Relaxed structures: I41/amd YPO4(100) on Fd-3m Si(111)

2 cells of YPO4(100) on 6 of Si(111), with [010] along [1-21]; the film is strained by −3.0% and −4.3% in the plane and +2.1% along its normal. The learned potential PET-MAD placed the film on the substrate, for up to three pairs of terminations. DFT then relaxed up to 6 Å on each side of the interface, with the rest of the substrate held and the rest of the film rigid, and the same atoms of each slab alone.

The interface (6 H, 96 O, 24 P, 96 Si and 24 Y atoms), relaxed in r2SCAN+rVV10:
246
Lattice="0 6.6516 0 -11.5209 0 0 0 0 60.48" pbc="T T F"
H -11.509 0.006 7.288
H -7.669 0.006 7.288
H -3.829 0.006 7.288
H -9.589 3.332 7.288
H -5.749 3.332 7.288
H -1.909 3.332 7.288
Si -11.512 0.004 8.781
Si -7.672 0.004 8.781
Si -3.832 0.004 8.781
Si -9.592 3.33 8.781
Si -5.752 3.33 8.781
Si -1.911 3.33 8.781
Si -9.593 1.111 9.537
Si -5.753 1.111 9.537
Si -1.913 1.111 9.537
Si -11.513 4.437 9.537
Si -7.673 4.437 9.537
Si -3.833 4.437 9.537
Si -9.591 1.112 11.887
Si -5.751 1.112 11.887
Si -1.911 1.112 11.887
Si -11.512 4.438 11.887
Si -7.671 4.438 11.887
Si -3.831 4.438 11.887
Si -11.511 2.22 12.666
Si -7.671 2.22 12.666
Si -3.831 2.22 12.666
Si -9.591 5.546 12.666
Si -5.751 5.546 12.666
Si -1.911 5.546 12.666
Si -7.681 2.217 15.013
Si -3.84 2.217 15.013
Si 0 2.217 15.013
Si -9.601 5.543 15.013
Si -5.76 5.543 15.013
Si -1.92 5.543 15.013
Si -7.681 0 15.797
Si -3.84 0 15.797
Si 0 0 15.797
Si -9.601 3.326 15.797
Si -5.76 3.326 15.797
Si -1.92 3.326 15.797
Si -7.681 0 18.148
Si -3.84 0 18.148
Si 0 0 18.148
Si -9.601 3.326 18.148
Si -5.76 3.326 18.148
Si -1.92 3.326 18.148
Si -9.601 1.109 18.932
Si -5.76 1.109 18.932
Si -1.92 1.109 18.932
Si -7.681 4.434 18.932
Si -3.84 4.434 18.932
Si 0 4.434 18.932
Si -9.601 1.109 21.284
Si -5.76 1.109 21.284
Si -1.92 1.109 21.284
Si -7.681 4.434 21.284
Si -3.84 4.434 21.284
Si 0 4.434 21.284
Si -7.681 2.217 22.068
Si -3.84 2.217 22.068
Si 0 2.217 22.068
Si -9.601 5.543 22.068
Si -5.76 5.543 22.068
Si -1.92 5.543 22.068
Si -7.681 2.217 24.42
Si -3.84 2.217 24.42
Si 0 2.217 24.42
Si -9.601 5.543 24.42
Si -5.76 5.543 24.42
Si -1.92 5.543 24.42
Si -7.681 0 25.203
Si -3.84 0 25.203
Si 0 0 25.203
Si -9.601 3.326 25.203
Si -5.76 3.326 25.203
Si -1.92 3.326 25.203
Si -9.581 3.309 27.518
Si -0.047 6.649 27.531
Si -7.667 0.004 27.574
Si -3.891 0.001 27.6
Si -5.721 3.323 27.576
Si -1.912 3.349 27.567
Si -9.629 1.08 28.256
Si -1.97 1.127 28.32
Si -11.46 4.436 28.292
Si -7.665 4.412 28.283
Si -3.824 4.439 28.43
Si -5.798 1.15 28.487
Si -1.923 1.041 30.65
Si -9.797 1.095 30.579
Si -11.438 4.387 30.62
Si -7.574 4.471 30.624
Si -3.75 4.511 30.808
Si -5.871 1.088 30.972
Si -9.489 5.552 31.338
Si -7.993 2.285 31.397
Si -3.799 2.232 31.455
Si -0.109 2.227 31.491
Si -1.702 5.529 31.513
Si -5.759 5.482 31.699
O -8.987 2.448 33.088
O -8.997 5.648 33.13
O -3.653 2.289 33.302
O -3.339 5.909 33.506
O -10.797 0.235 34.373
Y -11.282 2.37 34.351
O -1.748 3.562 34.405
O -10.81 4.495 34.419
P -9.876 5.686 34.425
Y -1.291 5.702 34.422
O -7.413 1.169 34.495
O -1.688 1.195 34.516
P -8.339 2.374 34.482
P -2.648 2.357 34.508
Y -6.923 5.68 34.488
O -7.401 3.559 34.635
Y -5.497 2.376 34.676
O -4.993 4.501 34.8
P -4.1 5.745 34.778
O -5.088 0.249 34.952
O -9.363 2.334 35.596
O -8.935 5.703 35.615
O -3.518 2.375 35.752
O -3.082 5.679 35.909
O -6.002 2.343 36.847
O -0.255 2.343 36.802
O -6.499 5.624 36.845
O -0.666 5.66 36.808
O -4.612 0.196 38.041
O -7.874 1.14 38.02
O -2.104 1.141 38.048
Y -9.834 2.328 38.019
P -1.152 2.334 38.036
O -7.886 3.515 38.037
O -10.342 4.465 38.041
P -5.553 5.646 38.042
P -11.305 5.655 38.038
Y -8.411 5.655 38.05
O -10.345 0.196 38.054
P -6.926 2.332 38.059
Y -4.042 2.327 38.07
O -2.108 3.522 38.056
O -4.597 4.457 38.051
Y -2.636 5.657 38.082
O -6.018 2.332 39.28
O -0.258 2.332 39.28
O -6.443 5.648 39.281
O -0.682 5.648 39.281
O -9.324 2.329 40.331
O -3.563 2.329 40.331
O -8.898 5.651 40.33
O -3.138 5.651 40.33
O -10.75 0.193 41.553
O -4.99 0.193 41.553
O -7.471 1.136 41.553
O -1.71 1.136 41.553
Y -11.283 2.328 41.557
P -8.419 2.327 41.558
Y -5.523 2.328 41.557
P -2.658 2.327 41.558
O -7.472 3.519 41.561
O -1.712 3.519 41.561
O -10.75 4.463 41.561
O -4.99 4.463 41.561
P -9.802 5.653 41.557
Y -6.938 5.653 41.557
P -4.042 5.653 41.557
Y -1.178 5.653 41.557
O -9.323 2.322 42.784
O -3.563 2.322 42.784
O -8.899 5.658 42.784
O -3.138 5.658 42.784
O -6.018 2.325 43.834
O -0.257 2.325 43.834
O -6.444 5.655 43.835
O -0.683 5.655 43.835
O -10.352 0.193 45.065
O -4.592 0.193 45.065
O -7.87 1.137 45.064
O -2.11 1.137 45.064
Y -9.819 2.327 45.061
P -6.922 2.328 45.06
Y -4.058 2.327 45.061
P -1.162 2.328 45.06
O -7.87 3.518 45.056
O -2.11 3.518 45.056
O -10.351 4.462 45.057
O -4.59 4.462 45.057
P -11.299 5.653 45.061
Y -8.403 5.654 45.06
P -5.539 5.653 45.061
Y -2.643 5.654 45.06
O -6.018 2.332 46.287
O -0.258 2.332 46.287
O -6.443 5.648 46.288
O -0.682 5.648 46.288
O -9.324 2.329 47.338
O -3.563 2.329 47.338
O -8.898 5.651 47.337
O -3.138 5.651 47.337
O -10.741 0.197 48.556
O -4.98 0.197 48.556
O -7.48 1.133 48.558
O -1.72 1.133 48.558
Y -11.299 2.328 48.577
P -8.424 2.327 48.564
Y -5.538 2.328 48.577
P -2.664 2.327 48.564
O -7.483 3.523 48.568
O -1.722 3.523 48.568
O -10.74 4.459 48.567
O -4.979 4.459 48.567
P -9.797 5.654 48.563
Y -6.924 5.654 48.577
P -4.037 5.654 48.563
Y -1.163 5.654 48.577
O -9.332 2.321 49.79
O -3.571 2.321 49.79
O -8.891 5.659 49.79
O -3.131 5.659 49.79
O -6.098 2.322 50.845
O -0.338 2.322 50.845
O -6.364 5.659 50.844
O -0.604 5.659 50.844
Y -9.873 2.328 52.006
Y -4.112 2.328 52.006
Y -8.351 5.655 52.004
Y -2.59 5.655 52.004
O -10.311 0.178 52.183
O -4.55 0.178 52.183
O -7.913 1.153 52.183
O -2.152 1.153 52.183
P -6.92 2.328 52.161
P -1.16 2.328 52.161
O -7.912 3.504 52.17
O -2.151 3.504 52.17
O -10.31 4.479 52.171
O -4.55 4.479 52.171
P -11.303 5.654 52.161
P -5.542 5.654 52.161
O -5.945 2.331 53.3
O -0.184 2.331 53.3
O -6.519 5.649 53.3
O -0.758 5.649 53.3

The strained slab of I41/amd YPO4(100) alone (96 O, 24 P and 24 Y atoms), relaxed in r2SCAN+rVV10:
144
Lattice="0 6.6516 0 -11.5209 0 0 0 0 33.6" pbc="T T F"
O -8.936 2.284 6.81
O -3.175 2.284 6.81
O -8.366 5.608 6.81
O -2.605 5.608 6.81
O -10.335 0.132 7.929
O -4.574 0.132 7.929
O -6.966 1.108 7.929
O -1.206 1.108 7.929
P -7.96 2.283 7.949
P -2.199 2.283 7.949
O -6.967 3.458 7.933
O -1.206 3.458 7.933
O -10.335 4.433 7.933
O -4.574 4.433 7.933
P -9.342 5.609 7.949
P -3.581 5.609 7.949
Y -10.769 2.283 8.102
Y -5.008 2.283 8.102
Y -6.533 5.609 8.101
Y -0.772 5.609 8.101
O -8.782 2.28 9.266
O -3.021 2.28 9.266
O -8.52 5.611 9.265
O -2.759 5.611 9.265
O -11.306 2.28 10.318
O -5.545 2.28 10.318
O -5.995 5.61 10.318
O -0.235 5.61 10.318
O -9.901 0.152 11.547
O -4.141 0.152 11.547
O -7.4 1.086 11.547
O -1.64 1.086 11.547
Y -9.342 2.282 11.534
P -6.457 2.283 11.545
Y -3.581 2.282 11.534
P -0.696 2.283 11.545
O -7.401 3.478 11.54
O -1.641 3.478 11.54
O -9.9 4.411 11.539
O -4.139 4.411 11.539
P -10.844 5.607 11.546
Y -7.959 5.608 11.534
P -5.084 5.607 11.546
Y -2.199 5.608 11.534
O -11.318 2.287 12.771
O -5.558 2.287 12.771
O -5.983 5.602 12.772
O -0.222 5.602 12.772
O -8.863 2.284 13.823
O -3.103 2.284 13.823
O -8.438 5.605 13.822
O -2.677 5.605 13.822
O -10.29 0.147 15.044
O -4.53 0.147 15.044
O -7.01 1.091 15.044
O -1.25 1.091 15.044
Y -10.823 2.283 15.048
P -7.958 2.282 15.049
Y -5.062 2.283 15.048
P -2.198 2.282 15.049
P -9.342 5.608 15.048
Y -6.478 5.608 15.048
P -3.582 5.608 15.048
Y -0.718 5.608 15.048
O -7.012 3.474 15.052
O -1.251 3.474 15.052
O -10.29 4.417 15.052
O -4.529 4.417 15.052
O -8.863 2.277 16.275
O -3.102 2.277 16.275
O -8.438 5.613 16.275
O -2.678 5.613 16.275
O -11.318 2.28 17.325
O -5.558 2.28 17.325
O -5.983 5.61 17.326
O -0.223 5.61 17.326
O -7.41 3.473 18.548
O -1.649 3.473 18.548
O -9.89 4.417 18.548
O -4.13 4.417 18.548
O -9.892 0.148 18.556
O -4.131 0.148 18.556
O -7.41 1.092 18.556
O -1.649 1.092 18.556
Y -9.358 2.282 18.552
P -6.462 2.282 18.552
Y -3.598 2.282 18.552
P -0.701 2.282 18.552
P -10.839 5.608 18.552
Y -7.943 5.608 18.552
P -5.078 5.608 18.552
Y -2.182 5.608 18.552
O -11.318 2.287 19.778
O -5.558 2.287 19.778
O -5.983 5.602 19.779
O -0.222 5.602 19.779
O -8.863 2.284 20.83
O -3.103 2.284 20.83
O -8.438 5.605 20.829
O -2.677 5.605 20.829
O -10.28 0.152 22.048
O -4.52 0.152 22.048
O -7.02 1.087 22.049
O -1.26 1.087 22.049
Y -10.838 2.283 22.069
P -7.964 2.282 22.055
Y -5.078 2.283 22.069
P -2.203 2.282 22.055
O -7.022 3.478 22.059
O -1.262 3.478 22.059
O -10.279 4.414 22.058
O -4.519 4.414 22.058
P -9.337 5.609 22.054
Y -6.463 5.608 22.068
P -3.577 5.609 22.054
Y -0.703 5.608 22.068
O -8.871 2.276 23.282
O -3.111 2.276 23.282
O -8.431 5.614 23.281
O -2.67 5.614 23.281
O -11.398 2.277 24.336
O -5.638 2.277 24.336
O -5.904 5.614 24.335
O -0.143 5.614 24.335
Y -9.413 2.283 25.497
Y -3.652 2.283 25.497
Y -7.89 5.61 25.495
Y -2.13 5.61 25.495
O -9.85 0.133 25.674
O -4.09 0.133 25.674
O -7.452 1.108 25.674
O -1.692 1.108 25.674
P -6.46 2.283 25.652
P -0.699 2.283 25.652
O -7.451 3.459 25.662
O -1.691 3.459 25.662
O -9.85 4.434 25.662
O -4.089 4.434 25.662
P -10.842 5.609 25.652
P -5.082 5.609 25.652
O -11.245 2.286 26.791
O -5.484 2.286 26.791
O -6.059 5.604 26.792
O -0.298 5.604 26.792
